Relaxed surfaces of Co3Pd3Si2Ge (P-62m)

Miller indices refer to the conventional cell with roughly a = 6.1 Å, c = 3.6 Å. A slab's termination, or an adsorbate's site, needn't be the most stable one. Unless it was free, the lattice is the bulk crystal's, which may come from another functional.

A (11-21) slab (18 Co, 6 Ge, 18 Pd and 12 Si atoms, net moment 0.8 μB), relaxed in r2SCAN with the first 18 atoms held:
54
Lattice="7.1059 0 0 0.7674 7.0643 0 0 0 27.1243" pbc="T T F"
Co 5.707 1.56 11.822
Ge 0.959 6.851 11.81
Pd 3.907 3.565 12.206
Co 1.241 4.562 12.385
Co 3.204 6.323 12.385
Pd 1.268 1.846 12.784
Pd 5.902 6.003 12.784
Si 3.736 1.091 12.979
Si 6.385 3.468 12.979
Ge 2.825 4.771 14.145
Co 1.234 6.545 14.157
Pd 5.773 1.486 14.541
Co 3.107 2.482 14.72
Co 5.07 4.243 14.72
Pd 0.661 3.924 15.119
Pd 3.901 6.83 15.119
Si 1.145 1.389 15.314
Si 6.369 6.076 15.314
Ge 3.47 4.052 7.032
Co 1.95 5.746 7.212
Pd 6.499 0.676 7.678
Co 3.77 1.785 7.791
Co 5.692 3.509 7.791
Si 1.796 0.665 8.115
Si 7.018 5.351 8.115
Pd 1.317 3.212 8.227
Pd 4.538 6.102 8.227
Ge 5.396 1.905 9.504
Co 3.809 3.675 9.457
Pd 2.051 5.634 9.928
Co 0.565 1.355 10.046
Co 6.465 6.649 10.046
Pd 3.231 1.031 10.472
Pd 6.5 3.964 10.472
Si 1.86 3.205 10.623
Si 4.486 5.562 10.623
Ge 4.707 2.673 16.492
Co 3.116 4.447 16.499
Pd 1.282 6.491 16.902
Co 5.012 0.393 17.119
Co 6.941 2.124 17.119
Pd 2.522 1.77 17.327
Pd 5.841 4.748 17.327
Si 1.175 4.024 17.682
Si 3.746 6.331 17.682
Co 4.891 2.469 18.867
Ge 6.455 0.725 19.161
Pd 3.061 4.508 19.328
Co 1.6 0.106 19.389
Co 7.595 5.485 19.389
Pd 0.571 2.84 19.667
Pd 4.988 6.803 19.667
Si 2.875 2.011 19.815
Si 5.564 4.423 19.815

A (20-21) slab (30 Co, 10 Ge, 30 Pd and 20 Si atoms), relaxed in r2SCAN with the first 28 atoms held:
90
Lattice="9.4911 0 0 3.9038 11.5631 0 0 0 24.961" pbc="T T F"
Pd 4.789 3.461 10.716
Si 3.063 5.401 10.704
Pd 6.741 9.242 10.716
Si 5.015 11.183 10.704
Co 7.312 2.327 11.412
Co 9.264 8.108 11.412
Pd 10.018 1.703 12.124
Si 3.063 2.145 12.142
Pd 11.97 7.485 12.124
Si 5.015 7.926 12.142
Pd 5.272 0.847 12.502
Ge 6.411 4.244 12.49
Co 8.793 4.249 12.501
Co 4.518 5.682 12.484
Pd 7.224 6.628 12.502
Ge 8.362 10.026 12.49
Co 10.745 10.03 12.501
Co 6.47 11.464 12.484
Si 7.808 0.563 12.84
Si 9.76 6.344 12.84
Pd 1.996 4.404 12.852
Pd 3.948 10.185 12.852
Co 4.518 3.27 13.549
Co 6.47 9.052 13.549
Pd 7.224 2.647 14.26
Si 9.76 3.088 14.278
Pd 9.176 8.428 14.26
Si 11.712 8.869 14.278
Co 3.761 0.428 7.316
Si 8.701 0.316 7.984
Ge 2.549 2.366 8.012
Si 10.64 6.065 7.975
Ge 4.538 8.135 8.05
Pd 8.097 5.629 8.092
Pd 10.138 11.44 8.059
Co 4.916 2.349 8.207
Co 10.173 3.857 8.233
Co 6.842 8.067 8.176
Co 12.183 9.659 8.266
Pd 3.432 4.747 8.39
Pd 5.438 10.539 8.379
Si 5.935 4.424 8.501
Si 7.91 10.043 8.482
Pd 7.576 2.486 8.605
Pd 9.552 8.175 8.612
Co 2.669 7.201 9.239
Co 0.708 1.419 9.263
Pd 5.307 6.515 9.914
Pd 3.344 0.806 10.048
Si 5.863 1.223 9.991
Si 7.798 7.027 10.002
Co 2.127 3.271 10.309
Ge 9.213 3.286 10.332
Co 4.08 9.049 10.321
Ge 11.166 9.065 10.322
Co 7.324 4.734 10.381
Co 9.267 10.5 10.355
Pd 10.088 5.667 10.472
Pd 12.024 11.453 10.47
Pd 2.404 1.813 14.511
Pd 4.368 7.581 14.523
Co 5.976 5.159 14.643
Ge 5.551 10.96 14.645
Co 7.932 10.965 14.604
Co 9.222 0.833 14.661
Ge 3.593 5.165 14.659
Co 11.18 6.622 14.67
Pd 8.725 5.43 14.913
Si 5.03 1.517 14.972
Si 6.97 7.297 14.979
Pd 10.632 11.149 15.016
Co 1.66 4.288 15.719
Co 3.637 10.065 15.717
Pd 4.313 3.468 16.361
Pd 6.363 9.324 16.354
Si 6.754 3.935 16.512
Si 8.831 9.879 16.495
Pd 9.03 2.811 16.611
Pd 11.017 8.611 16.587
Co 1.198 0.431 16.731
Co 3.18 6.244 16.739
Co 6.41 1.71 16.797
Co 8.401 7.596 16.775
Ge 8.287 0.352 16.923
Pd 3.922 0.575 16.879
Pd 5.888 6.413 16.92
Si 2.141 2.482 17.008
Ge 10.301 6.185 16.968
Si 4.185 8.276 17
Co 8.178 5.332 17.636

A (21-31) slab (18 Co, 6 Ge, 18 Pd and 12 Si atoms, net moment 0.1 μB), relaxed in r2SCAN with the first 23 atoms held:
54
Lattice="7.1059 0 0 1.1243 9.4243 0 0 0 24.4942" pbc="T T F"
Ge 1.7 0.356 10.344
Co 1.975 2.722 10.353
Pd 2.042 5.428 10.641
Si 4.52 6.206 10.648
Pd 4.642 3.638 10.764
Pd 5.902 8.267 11.384
Co 3.204 7.829 11.648
Co 6.482 5.472 11.653
Si 5.245 1.341 11.792
Co 0.109 0.131 12.103
Ge 0.959 7.189 12.095
Pd 7.282 2.837 12.391
Si 2.654 3.615 12.398
Pd 2.777 1.047 12.514
Pd 4.036 5.676 13.134
Co 4.616 2.881 13.403
Co 1.339 5.238 13.398
Si 4.503 8.174 13.543
Ge 6.199 4.598 13.845
Co 6.474 6.965 13.853
Pd 5.416 0.246 14.142
Si 0.788 1.025 14.148
Pd 2.035 7.88 14.265
Si 7.122 2.1 7.3
Pd 4.945 1.171 7.445
Pd 1.288 8.887 7.597
Pd 1.324 4.158 8.039
Co 1.941 1.309 8.186
Co 5.772 3.759 8.197
Si 1.894 6.56 8.255
Ge 3.547 3.017 8.359
Co 3.895 5.342 8.584
Si 6.268 8.694 8.841
Pd 6.498 6.251 8.945
Pd 3.927 7.983 8.925
Pd 6.629 1.515 9.78
Co 3.923 1.038 9.892
Co 1.203 8.059 9.946
Si 7.107 3.964 10.042
Pd 2.227 3.067 14.809
Co 6.523 2.616 15.074
Co 2.765 0.294 15.153
Si 2.583 5.519 15.402
Co 4.599 4.392 15.58
Pd 4.544 7.066 15.738
Ge 4.399 2.03 15.778
Pd 7.331 5.119 15.99
Si 7.061 7.613 16.039
Pd 0.184 0.305 16.421
Co 5.713 9.324 16.784
Si 0.706 2.893 16.863
Co 1.95 7.043 16.904
Co 2.495 1.605 17.146
Ge 3.455 8.681 17.399

A (11-20) slab (24 Co, 8 Ge, 24 Pd and 16 Si atoms), relaxed in r2SCAN with the first 28 atoms held:
72
Lattice="7.2821 0 0 0 10.578 0 0 0 26.454" pbc="T T F"
Co 0 3.97 11.185
Co 3.641 3.97 11.185
Co 0 6.608 11.185
Co 3.641 6.608 11.185
Si 0 1.78 11.959
Si 3.641 1.78 11.959
Ge 1.821 5.289 11.958
Ge 5.462 5.289 11.958
Si 0 8.798 11.959
Si 3.641 8.798 11.959
Pd 1.821 0 12.474
Pd 5.462 0 12.474
Pd 1.821 3.113 13.227
Pd 5.462 3.113 13.227
Pd 1.821 7.465 13.227
Pd 5.462 7.465 13.227
Co 0 5.289 13.495
Co 3.641 5.289 13.495
Co 0 1.319 14.229
Co 3.641 1.319 14.229
Co 0 9.259 14.229
Co 3.641 9.259 14.229
Ge 1.821 0 15.002
Ge 5.462 0 15.002
Si 0 3.509 15.003
Si 3.641 3.509 15.003
Si 0 7.069 15.003
Si 3.641 7.069 15.003
Co 0 5.289 7.527
Co 3.641 5.289 7.527
Pd 1.821 3.124 7.666
Pd 5.462 7.454 7.666
Ge 1.821 0.587 7.791
Ge 5.461 9.991 7.791
Co 3.981 1.193 8.387
Co 6.943 1.193 8.387
Co 0.339 9.385 8.387
Co 3.302 9.385 8.387
Si 3.806 3.468 8.903
Si 7.118 3.468 8.904
Si 0.164 7.11 8.904
Si 3.477 7.11 8.903
Pd 1.821 5.303 9.451
Pd 5.462 5.275 9.451
Pd 1.821 2.043 10.318
Pd 5.462 2.135 10.306
Pd 1.821 8.443 10.306
Pd 5.462 8.535 10.318
Co 0 0 10.43
Co 3.641 0 10.43
Pd 1.82 5.306 15.516
Pd 5.462 5.272 15.516
Pd 5.462 2.216 16.141
Pd 1.821 8.362 16.141
Pd 1.821 2.182 16.265
Pd 5.462 8.396 16.265
Co 0 0 16.53
Co 3.641 0 16.53
Co 0.064 4.042 17.254
Co 3.577 4.042 17.254
Co 3.705 6.536 17.254
Co 7.218 6.536 17.254
Si 0.106 1.822 18.063
Si 3.535 1.822 18.063
Si 3.747 8.756 18.063
Si 7.176 8.756 18.063
Ge 5.462 5.226 18.15
Ge 1.821 5.352 18.15
Pd 1.82 0.06 18.363
Pd 5.462 10.518 18.363
Pd 5.461 2.863 18.867
Pd 1.821 7.715 18.867
